Relaxed surfaces of TiIrAs (F-43m)

Miller indices refer to the conventional cell with roughly a = 5.9 Å. A slab's termination, or an adsorbate's site, needn't be the most stable one. Unless it was free, the lattice is the bulk crystal's, which may come from another functional.

A (111) slab (5 As, 5 Ir and 5 Ti atoms), relaxed in r2SCAN+rVV10 with the first 7 atoms held:
15
Lattice="4.1614 0 0 -2.0807 3.6039 0 0 0 29.9898" pbc="T T F"
Ir 0 0 11.597
Ti 0 2.403 12.447
As 0 0 14.145
Ir 0 2.403 14.995
Ti 2.081 1.201 15.844
As 0 2.403 17.543
Ir 2.081 1.201 18.393
As 0 2.403 7.576
Ir 2.081 1.201 8.253
Ti 0 0 9.035
As 2.081 1.201 10.756
Ti 0 0 19.239
As 2.081 1.201 20.975
Ir 0 0 21.779
Ti 0 2.403 22.541

A (110) slab (7 As, 7 Ir and 7 Ti atoms), relaxed in r2SCAN+rVV10:
21
Lattice="4.1614 0 0 0 5.8851 0 0 0 27.1841" pbc="T T F"
As 0 3.05 7.225
Ti 0 5.866 7.414
Ir 2.081 1.446 7.498
Ti 2.081 2.92 9.39
As 2.081 5.851 9.44
Ir 0 4.443 9.452
Ir 2.081 1.46 11.511
As 0 2.933 11.51
Ti 0 5.884 11.519
Ti 2.081 2.934 13.592
Ir 0 4.406 13.592
As 2.081 5.875 13.592
Ir 2.081 1.46 15.673
As 0 2.933 15.674
Ti 0 5.884 15.665
Ir 0 4.443 17.732
As 2.081 5.851 17.744
Ti 2.081 2.92 17.794
Ir 2.081 1.446 19.686
Ti 0 5.866 19.77
As 0 3.05 19.959

A (331) slab (10 As, 10 Ir and 10 Ti atoms), relaxed in r2SCAN+rVV10 with the first 12 atoms held:
30
Lattice="4.1614 0 0 2.0807 9.0695 0 0 0 27.5262" pbc="T T F"
As 4.161 3.819 11.4
Ir 2.081 2.387 11.738
Ti 4.161 0.955 12.075
As 2.081 7.16 12.751
Ir 4.161 5.728 13.088
Ti 2.081 4.296 13.426
As 2.081 1.432 14.101
Ir 0 0 14.438
Ti 4.161 7.637 14.776
As 4.161 4.773 15.451
Ir 2.081 3.341 15.788
Ti 4.161 1.909 16.126
As 4.161 2.629 7.554
Ir 2.081 1.35 7.876
Ti 2.08 8.917 8.092
As 2.081 6.21 8.655
Ir 4.162 4.722 9.033
Ti 2.081 3.349 9.339
As 2.08 0.42 10.116
Ir 2.081 8.111 10.412
Ti 4.162 6.634 10.688
As 2.081 8.129 16.829
Ir 4.161 6.728 17.104
Ti 2.081 5.275 17.46
As 2.081 2.333 18.168
Ir 4.161 0.958 18.508
Ti 4.161 8.534 18.869
Ir 2.08 4.3 19.642
As 4.161 5.894 19.612
Ti 4.161 2.976 20.001

A (100) slab (10 As, 10 Ir and 10 Ti atoms), relaxed in r2SCAN+rVV10:
30
Lattice="5.8851 0 0 0 5.8851 0 0 0 29.4127" pbc="T T F"
Ir 1.471 4.414 7.723
As 3.056 0.114 8.728
As 5.771 2.829 8.728
Ti 5.859 0.026 8.868
Ti 2.968 2.917 8.868
Ir 1.471 1.471 10.321
Ir 4.414 4.414 10.322
Ti 2.945 0.003 11.747
Ti 5.882 2.94 11.747
As 5.878 0.007 11.78
As 2.949 2.936 11.78
Ir 4.414 1.471 13.24
Ir 1.471 4.414 13.227
Ti 0.004 0 14.706
As 2.94 0 14.706
As 0.003 2.943 14.706
Ti 2.939 2.943 14.706
Ir 1.471 1.471 16.185
Ir 4.414 4.414 16.173
As 2.949 2.949 17.633
As 5.878 5.878 17.633
Ti 5.882 2.945 17.665
Ti 2.945 5.882 17.665
Ir 4.414 1.471 19.091
Ir 1.471 4.414 19.091
Ti 2.968 2.968 20.545
Ti 5.859 5.859 20.545
As 5.771 3.056 20.684
As 3.056 5.771 20.684
Ir 1.471 1.471 21.69

A (111) slab (7 As, 7 Ir and 7 Ti atoms), relaxed in r2SCAN+rVV10 with the first 5 atoms held:
21
Lattice="4.1614 0 0 -2.0807 3.6039 0 0 0 36.7853" pbc="T T F"
Ti 2.081 1.201 15.844
As 0 2.403 17.543
Ir 2.081 1.201 18.393
Ti 0 0 19.242
As 2.081 1.201 20.941
As 0 2.403 7.578
Ir 2.081 1.201 8.257
Ti 0 0 9.038
As 2.081 1.201 10.758
Ir 0 0 11.603
Ti 0 2.403 12.442
As 0 0 14.15
Ir 0 2.403 14.992
Ir 0 0 21.786
Ti 0 2.403 22.64
As 0 0 24.34
Ir 0 2.403 25.185
Ti 2.081 1.201 26.031
As 0 2.403 27.768
Ir 2.081 1.201 28.573
Ti 0 0 29.334
